Relaxed crystal structures

NiAl2(P2S6)S2 (C2/m), relaxed in r2SCAN+rVV10:
{"group": "C2/m", "cell": {"a": 11.929, "b": 6.808, "c": 6.645, "beta": 106.71}, "sites": [["Ni", "2b", 0, 0.5, 0], ["Al", "4e", 0.25, 0.25, 0], ["P", "4i", 0.0301, 0, 0.1718], ["S", "4i", 0.8763, 0, 0.2513], ["S", "8j", 0.1213, 0.2538, 0.2485], ["S", "4i", 0.3594, 0, 0.1808]]}

Fe3PS6 (Cm), relaxed in r2SCAN+rVV10:
{"group": "Cm", "cell": {"a": 6.262, "b": 10.651, "c": 6.3, "beta": 91.92}, "sites": [["Fe", "2a", 0, 0, 0], ["Fe", "4b", 0.0408, 0.342, 0.9945], ["P", "2a", 0.7299, 0, 0.7047], ["S", "2a", 0.042, 0, 0.6367], ["S", "2a", 0.345, 0, 0.1304], ["S", "4b", 0.0644, 0.3393, 0.6345], ["S", "4b", 0.3745, 0.3267, 0.1509]]}

Al3PS6 (P31m), relaxed in r2SCAN+rVV10:
{"group": "P31m", "cell": {"a": 6.239, "c": 6.406}, "sites": [["Al", "3c", 0.3195, 0, 0], ["P", "1a", 0, 0, 0.2689], ["S", "3c", 0.3218, 0, 0.3505], ["S", "3c", 0.6558, 0, 0.8473]]}

MnAl3PS4 (P3m1), relaxed in r2SCAN+rVV10:
{"group": "P3m1", "cell": {"a": 3.695, "c": 15.045}, "sites": [["S", "1a", 0, 0, 0], ["Mn", "1b", "1/3", "2/3", 0.0577], ["S", "1b", "1/3", "2/3", 0.2245], ["Al", "1c", "2/3", "1/3", 0.3006], ["S", "1a", 0, 0, 0.391], ["Al", "1a", 0, 0, 0.5409], ["P", "1b", "1/3", "2/3", 0.599], ["Al", "1b", "1/3", "2/3", 0.7546], ["S", "1c", "2/3", "1/3", 0.8114]]}

MnAlSiPS3 (P3m1), relaxed in r2SCAN+rVV10:
{"group": "P3m1", "cell": {"a": 3.635, "c": 12.263}, "sites": [["P", "1a", 0, 0, 0], ["Si", "1b", "1/3", "2/3", 0.077], ["S", "1b", "1/3", "2/3", 0.2498], ["Mn", "1c", "2/3", "1/3", 0.3644], ["S", "1a", 0, 0, 0.4757], ["Al", "1a", 0, 0, 0.6528], ["S", "1b", "1/3", "2/3", 0.7309]]}

MgFeAlS4 (P3m1), relaxed in r2SCAN+rVV10:
{"group": "P3m1", "cell": {"a": 3.693, "c": 12.085}, "sites": [["S", "1a", 0, 0, 0], ["Fe", "1b", "1/3", "2/3", 0.0688], ["S", "1b", "1/3", "2/3", 0.2486], ["Mg", "1c", "2/3", "1/3", 0.3661], ["S", "1a", 0, 0, 0.4785], ["Al", "1a", 0, 0, 0.6575], ["S", "1b", "1/3", "2/3", 0.7349]]}

Zn10Fe3P11S36 (P1), relaxed in r2SCAN+rVV10:
{"group": "P1", "cell": {"a": 5.954, "b": 5.959, "c": 38.594, "alpha": 89.87, "beta": 89.81, "gamma": 60.14}, "sites": [["Zn", "1a", 0, 0, 0], ["Zn", "1a", 0.0031, 0.0003, 0.8331], ["Zn", "1a", 0.0095, 0.0022, 0.5004], ["Zn", "1a", 0.3302, 0.3319, 0.1663], ["Zn", "1a", 0.3366, 0.3342, 0.8335], ["Zn", "1a", 0.3397, 0.3344, 0.6665], ["Zn", "1a", 0.6639, 0.6655, 0.1664], ["Zn", "1a", 0.6665, 0.6661, 0.9996], ["Zn", "1a", 0.6731, 0.6683, 0.6669], ["Zn", "1a", 0.6762, 0.6684, 0.5001], ["Fe", "1a", 0.3245, 0.012, 0.3145], ["Fe", "1a", 0.6604, 0.3682, 0.3177], ["Fe", "1a", 0.9339, 0.6703, 0.3204], ["P", "1a", 0.0056, 0.0014, 0.6951], ["P", "1a", 0.0072, 0.0013, 0.6383], ["P", "1a", 0.3325, 0.3331, 0.0282], ["P", "1a", 0.3341, 0.333, 0.9713], ["P", "1a", 0.342, 0.3354, 0.5285], ["P", "1a", 0.3432, 0.3354, 0.4717], ["P", "1a", 0.6691, 0.6673, 0.8617], ["P", "1a", 0.6707, 0.6672, 0.8048], ["P", "1a", 0.6947, 0.6674, 0.368], ["P", "1a", 0.9963, 0.9989, 0.1947], ["P", "1a", 0.9976, 0.9989, 0.1379], ["S", "1a", 0.0013, 0.6628, 0.041], ["S", "1a", 0.0018, 0.3375, 0.792], ["S", "1a", 0.0042, 0.3319, 0.9584], ["S", "1a", 0.006, 0.6703, 0.708], ["S", "1a", 0.0068, 0.3324, 0.6254], ["S", "1a", 0.0111, 0.6652, 0.5414], ["S", "1a", 0.0132, 0.3341, 0.4589], ["S", "1a", 0.0226, 0.6659, 0.3785], ["S", "1a", 0.2914, 0.6784, 0.2955], ["S", "1a", 0.3272, 0.9983, 0.2076], ["S", "1a", 0.3284, 0.6689, 0.125], ["S", "1a", 0.3329, 0.002, 0.0411], ["S", "1a", 0.3336, 0.6641, 0.9584], ["S", "1a", 0.3355, 0.0025, 0.7081], ["S", "1a", 0.3383, 0.6716, 0.6254], ["S", "1a", 0.338, 0.997, 0.8745], ["S", "1a", 0.3407, 0.6661, 0.7919], ["S", "1a", 0.3424, 0.0045, 0.5415], ["S", "1a", 0.343, 0.6666, 0.4588], ["S", "1a", 0.352, 0.9987, 0.3746], ["S", "1a", 0.6574, 0.0212, 0.2906], ["S", "1a", 0.6624, 0.3342, 0.0411], ["S", "1a", 0.6652, 0.0033, 0.9585], ["S", "1a", 0.6654, 0.3293, 0.2075], ["S", "1a", 0.6675, 0.9981, 0.125], ["S", "1a", 0.6695, 0.3362, 0.8746], ["S", "1a", 0.6702, 0.9983, 0.7919], ["S", "1a", 0.672, 0.3364, 0.5415], ["S", "1a", 0.6741, 0.0057, 0.4588], ["S", "1a", 0.6745, 0.3311, 0.708], ["S", "1a", 0.6773, 0.0002, 0.6253], ["S", "1a", 0.6828, 0.3386, 0.377], ["S", "1a", 0.996, 0.6685, 0.2077], ["S", "1a", 0.9977, 0.3297, 0.125], ["S", "1a", 0.9994, 0.3322, 0.2876], ["S", "1a", 0.999, 0.6684, 0.8746]]}
